Relaxed structures from a DFT study of Ru(CH3C(O)CHC(CH2)O) adsorbed on Ru(10-11)

They can include metastable forms and reference structures, such as a clean host or a free molecule. Learned potentials proposed many of the starting structures, and made any amorphous part.

A slab (C5H6O2Ru57), relaxed in rev-vdW-DF2 with the first 28 atoms held:
70
Lattice="9.7555 0 0 -4.8777 9.4871 0 0 0 25" pbc="T T F"
Ru 3.493 0 6
Ru 8.371 1.355 6
Ru 3.493 2.711 6
Ru -1.385 4.066 6
Ru 3.493 5.421 6
Ru -1.385 6.777 6
Ru 3.493 8.132 6
Ru 0.866 0 6.343
Ru 5.743 1.355 6.343
Ru 0.866 2.711 6.343
Ru 5.744 4.066 6.343
Ru 0.866 5.421 6.343
Ru 5.744 6.777 6.343
Ru 0.866 8.132 6.343
Ru 7.241 0 8.058
Ru 2.363 1.355 8.058
Ru 7.241 2.711 8.058
Ru 2.363 4.066 8.058
Ru -2.515 5.421 8.058
Ru 2.363 6.777 8.058
Ru -2.515 8.132 8.058
Ru 4.614 0 8.401
Ru -0.264 1.355 8.401
Ru 4.614 2.711 8.401
Ru -0.264 4.066 8.401
Ru 4.614 5.421 8.401
Ru -0.264 6.777 8.401
Ru 4.614 8.132 8.401
Ru 1.229 2.714 10.102
Ru 1.238 5.44 10.094
Ru 1.21 8.147 10.142
Ru -3.64 9.484 10.12
Ru 6.096 1.372 10.174
Ru 6.094 4.07 10.175
Ru 6.085 6.767 10.158
Ru 8.343 0.011 10.482
Ru 3.46 1.371 10.489
Ru 8.345 2.713 10.499
Ru 3.468 4.082 10.505
Ru -1.402 5.433 10.459
Ru 3.477 6.765 10.513
Ru -1.407 8.129 10.484
Ru 5.024 0.004 12.146
Ru 0.111 4.168 12.12
Ru 0.137 6.788 12.12
Ru 5.008 8.145 12.126
Ru 0.13 1.264 12.187
Ru 4.982 2.693 12.169
Ru 5.038 5.405 12.2
Ru -2.497 6.801 12.418
Ru 2.329 8.165 12.415
Ru -2.525 9.448 12.42
Ru 7.271 1.336 12.506
Ru 2.307 2.672 12.493
Ru 7.313 4.056 12.537
Ru 2.33 5.456 12.515
Ru -0.561 2.782 13.904
O 3.768 3.108 13.976
C 3.827 4.428 14.261
C 5.152 5.031 14.322
H 5.936 4.311 14.623
C 2.66 5.166 14.716
H 5.22 5.977 14.87
O 0.973 3.475 15.14
C 1.36 4.71 15.118
H 2.896 6.175 15.064
H -0.591 5.596 15.265
H 0.739 6.767 15.5
C 0.415 5.736 15.691
H 0.343 5.57 16.779

A slab (C5H6O2Ru57), relaxed in rev-vdW-DF2 with the first 28 atoms held:
70
Lattice="9.7555 0 0 -4.8777 9.4871 0 0 0 25" pbc="T T F"
Ru 3.493 0 6
Ru 8.371 1.355 6
Ru 3.493 2.711 6
Ru -1.385 4.066 6
Ru 3.493 5.421 6
Ru -1.385 6.777 6
Ru 3.493 8.132 6
Ru 0.866 0 6.343
Ru 5.743 1.355 6.343
Ru 0.866 2.711 6.343
Ru 5.744 4.066 6.343
Ru 0.866 5.421 6.343
Ru 5.744 6.777 6.343
Ru 0.866 8.132 6.343
Ru 7.241 0 8.058
Ru 2.363 1.355 8.058
Ru 7.241 2.711 8.058
Ru 2.363 4.066 8.058
Ru -2.515 5.421 8.058
Ru 2.363 6.777 8.058
Ru -2.515 8.132 8.058
Ru 4.614 0 8.401
Ru -0.264 1.355 8.401
Ru 4.614 2.711 8.401
Ru -0.264 4.066 8.401
Ru 4.614 5.421 8.401
Ru -0.264 6.777 8.401
Ru 4.614 8.132 8.401
Ru 1.232 2.712 10.124
Ru 6.09 4.064 10.14
Ru 1.206 5.431 10.146
Ru 6.116 6.773 10.116
Ru 1.242 0.011 10.159
Ru 6.108 1.365 10.182
Ru 1.234 8.142 10.155
Ru 8.352 0.004 10.495
Ru 3.471 1.37 10.477
Ru 8.346 2.707 10.478
Ru 3.465 4.074 10.479
Ru -1.41 5.415 10.484
Ru 3.467 6.79 10.468
Ru -1.404 8.134 10.472
Ru 0.125 4.058 12.142
Ru 4.995 5.458 12.122
Ru 0.124 6.762 12.125
Ru 0.122 9.462 12.104
Ru 0.1 1.364 12.199
Ru 4.951 2.754 12.168
Ru 5.052 8.125 12.178
Ru 7.219 4.108 12.405
Ru 2.324 5.442 12.411
Ru -2.537 6.755 12.416
Ru 2.315 2.741 12.464
Ru 2.437 8.048 12.488
Ru -2.508 9.478 12.542
Ru 7.253 1.45 12.604
O 4.235 0.217 14.025
Ru 3.897 9.463 13.99
C 4.87 1.38 14.247
C 4.104 2.607 14.178
H 3.011 2.429 14.41
C 6.29 1.385 14.631
H 4.48 3.463 14.744
H 0.702 8.066 15.004
H 6.619 2.339 15.064
C 6.999 0.223 15.226
C 1.398 8.489 15.738
O 8.183 0.486 15.803
H 2.129 7.729 16.044
H 0.807 8.78 16.626

A slab (C5H6O2Ru57), relaxed in rev-vdW-DF2 with the first 28 atoms held:
70
Lattice="9.7555 0 0 -4.8777 9.4871 0 0 0 25" pbc="T T F"
Ru 3.493 0 6
Ru 8.371 1.355 6
Ru 3.493 2.711 6
Ru -1.385 4.066 6
Ru 3.493 5.421 6
Ru -1.385 6.777 6
Ru 3.493 8.132 6
Ru 0.866 0 6.343
Ru 5.743 1.355 6.343
Ru 0.866 2.711 6.343
Ru 5.744 4.066 6.343
Ru 0.866 5.421 6.343
Ru 5.744 6.777 6.343
Ru 0.866 8.132 6.343
Ru 7.241 0 8.058
Ru 2.363 1.355 8.058
Ru 7.241 2.711 8.058
Ru 2.363 4.066 8.058
Ru -2.515 5.421 8.058
Ru 2.363 6.777 8.058
Ru -2.515 8.132 8.058
Ru 4.614 0 8.401
Ru -0.264 1.355 8.401
Ru 4.614 2.711 8.401
Ru -0.264 4.066 8.401
Ru 4.614 5.421 8.401
Ru -0.264 6.777 8.401
Ru 4.614 8.132 8.401
Ru 1.252 0.004 10.143
Ru 1.227 2.725 10.123
Ru 6.095 4.076 10.142
Ru 6.117 6.77 10.128
Ru 1.221 8.137 10.146
Ru 6.103 1.35 10.16
Ru 1.204 5.44 10.155
Ru 8.364 0.013 10.475
Ru 3.459 1.354 10.488
Ru 8.347 2.712 10.48
Ru 3.467 4.078 10.479
Ru -1.411 5.429 10.502
Ru 3.475 6.774 10.453
Ru -1.417 8.13 10.511
Ru 5.046 0.033 12.121
Ru 4.99 2.712 12.139
Ru 0.123 4.055 12.134
Ru 5.008 5.414 12.126
Ru 4.988 8.139 12.117
Ru 0.142 1.357 12.195
Ru 0.152 6.783 12.204
Ru 2.331 2.751 12.415
Ru 7.198 4.026 12.411
Ru 2.35 5.412 12.413
Ru 2.41 0.055 12.529
Ru 7.258 1.429 12.502
Ru 2.403 8.095 12.486
Ru -2.55 6.732 12.612
Ru 3.9 9.424 13.918
C -0.95 6.952 14.236
H -0.041 7.599 14.261
C -2.173 7.709 14.527
O -2.221 9.03 14.474
H -0.827 6.015 14.785
C -3.3 6.881 14.897
H 6.693 5.84 15.131
C 5.161 7.276 15.35
H 4.526 5.205 15.525
H 3.205 6.416 15.475
O 4.768 8.501 15.476
C 4.222 6.211 15.843
H 4.189 6.247 16.945

A slab (C5H6O2Ru57), relaxed in rev-vdW-DF2 with the first 28 atoms held:
70
Lattice="9.7555 0 0 -4.8777 9.4871 0 0 0 25" pbc="T T F"
Ru 3.493 0 6
Ru 8.371 1.355 6
Ru 3.493 2.711 6
Ru -1.385 4.066 6
Ru 3.493 5.421 6
Ru -1.385 6.777 6
Ru 3.493 8.132 6
Ru 0.866 0 6.343
Ru 5.743 1.355 6.343
Ru 0.866 2.711 6.343
Ru 5.744 4.066 6.343
Ru 0.866 5.421 6.343
Ru 5.744 6.777 6.343
Ru 0.866 8.132 6.343
Ru 7.241 0 8.058
Ru 2.363 1.355 8.058
Ru 7.241 2.711 8.058
Ru 2.363 4.066 8.058
Ru -2.515 5.421 8.058
Ru 2.363 6.777 8.058
Ru -2.515 8.132 8.058
Ru 4.614 0 8.401
Ru -0.264 1.355 8.401
Ru 4.614 2.711 8.401
Ru -0.264 4.066 8.401
Ru 4.614 5.421 8.401
Ru -0.264 6.777 8.401
Ru 4.614 8.132 8.401
Ru 1.215 2.711 10.141
Ru 6.091 4.085 10.149
Ru 1.239 5.417 10.112
Ru 6.091 6.79 10.128
Ru 6.097 1.358 10.154
Ru 1.228 8.138 10.178
Ru -3.647 9.486 10.15
Ru 8.324 0.007 10.505
Ru 3.494 1.348 10.501
Ru 8.335 2.719 10.492
Ru 3.474 4.074 10.481
Ru -1.408 5.427 10.469
Ru 3.467 6.783 10.488
Ru -1.382 8.147 10.505
Ru 0.143 1.355 12.137
Ru 4.999 2.756 12.129
Ru 0.131 4.068 12.122
Ru 5.008 5.446 12.148
Ru 5.028 8.133 12.133
Ru 0.123 6.717 12.171
Ru 4.98 0.082 12.26
Ru 2.328 2.722 12.41
Ru 7.215 4.108 12.416
Ru 2.334 5.397 12.412
Ru 2.339 0.065 12.473
Ru 7.301 1.429 12.489
Ru -2.537 6.75 12.528
Ru 2.417 8.103 12.518
Ru -0.97 7.931 13.934
O 5.062 0.281 14.39
C 6.393 0.215 14.555
C 7.1 1.454 14.661
C 2.182 8.416 14.734
H 6.494 2.31 14.971
H 3.241 8.498 15.004
H 8.103 1.413 15.095
C 1.524 7.279 15.316
O 0.256 7.128 15.389
H 3.406 6.261 15.648
H 1.942 5.219 15.727
C 2.357 6.209 15.964
H 2.305 6.336 17.058

A slab (C5H6O2Ru57), relaxed in rev-vdW-DF2 with the first 28 atoms held:
70
Lattice="9.7555 0 0 -4.8777 9.4871 0 0 0 25" pbc="T T F"
Ru 3.493 0 6
Ru 8.371 1.355 6
Ru 3.493 2.711 6
Ru -1.385 4.066 6
Ru 3.493 5.421 6
Ru -1.385 6.777 6
Ru 3.493 8.132 6
Ru 0.866 0 6.343
Ru 5.743 1.355 6.343
Ru 0.866 2.711 6.343
Ru 5.744 4.066 6.343
Ru 0.866 5.421 6.343
Ru 5.744 6.777 6.343
Ru 0.866 8.132 6.343
Ru 7.241 0 8.058
Ru 2.363 1.355 8.058
Ru 7.241 2.711 8.058
Ru 2.363 4.066 8.058
Ru -2.515 5.421 8.058
Ru 2.363 6.777 8.058
Ru -2.515 8.132 8.058
Ru 4.614 0 8.401
Ru -0.264 1.355 8.401
Ru 4.614 2.711 8.401
Ru -0.264 4.066 8.401
Ru 4.614 5.421 8.401
Ru -0.264 6.777 8.401
Ru 4.614 8.132 8.401
Ru 1.223 0.004 10.144
Ru 6.115 1.377 10.129
Ru 6.098 4.069 10.141
Ru 1.229 5.42 10.125
Ru 1.25 8.138 10.142
Ru 1.202 2.705 10.154
Ru 6.103 6.795 10.156
Ru 8.338 0.011 10.51
Ru 3.476 1.369 10.459
Ru 8.348 2.714 10.501
Ru 3.466 4.068 10.48
Ru -1.407 5.432 10.482
Ru 3.458 6.789 10.486
Ru -1.389 8.13 10.477
Ru 4.99 0.004 12.117
Ru 5.003 2.733 12.129
Ru 0.126 4.085 12.137
Ru 5.002 5.43 12.139
Ru 5.045 8.107 12.12
Ru 0.146 1.354 12.202
Ru 0.145 6.785 12.195
Ru 2.344 2.73 12.41
Ru 7.202 4.113 12.413
Ru 2.336 5.394 12.416
Ru 2.4 0.043 12.486
Ru -2.5 6.718 12.497
Ru 2.411 8.093 12.523
Ru 7.205 1.419 12.619
Ru -0.98 8.204 13.92
H -0.042 0.55 14.248
C 8.802 1.196 14.235
C 7.582 0.436 14.529
O 2.655 8.602 14.471
H -0.827 2.13 14.788
C 6.457 1.265 14.908
H 6.696 2.304 15.146
C 5.162 0.867 15.356
H 3.214 1.745 15.432
O -0.107 9.127 15.472
H 4.543 2.938 15.578
C 4.217 1.926 15.848
H 4.136 1.85 16.946
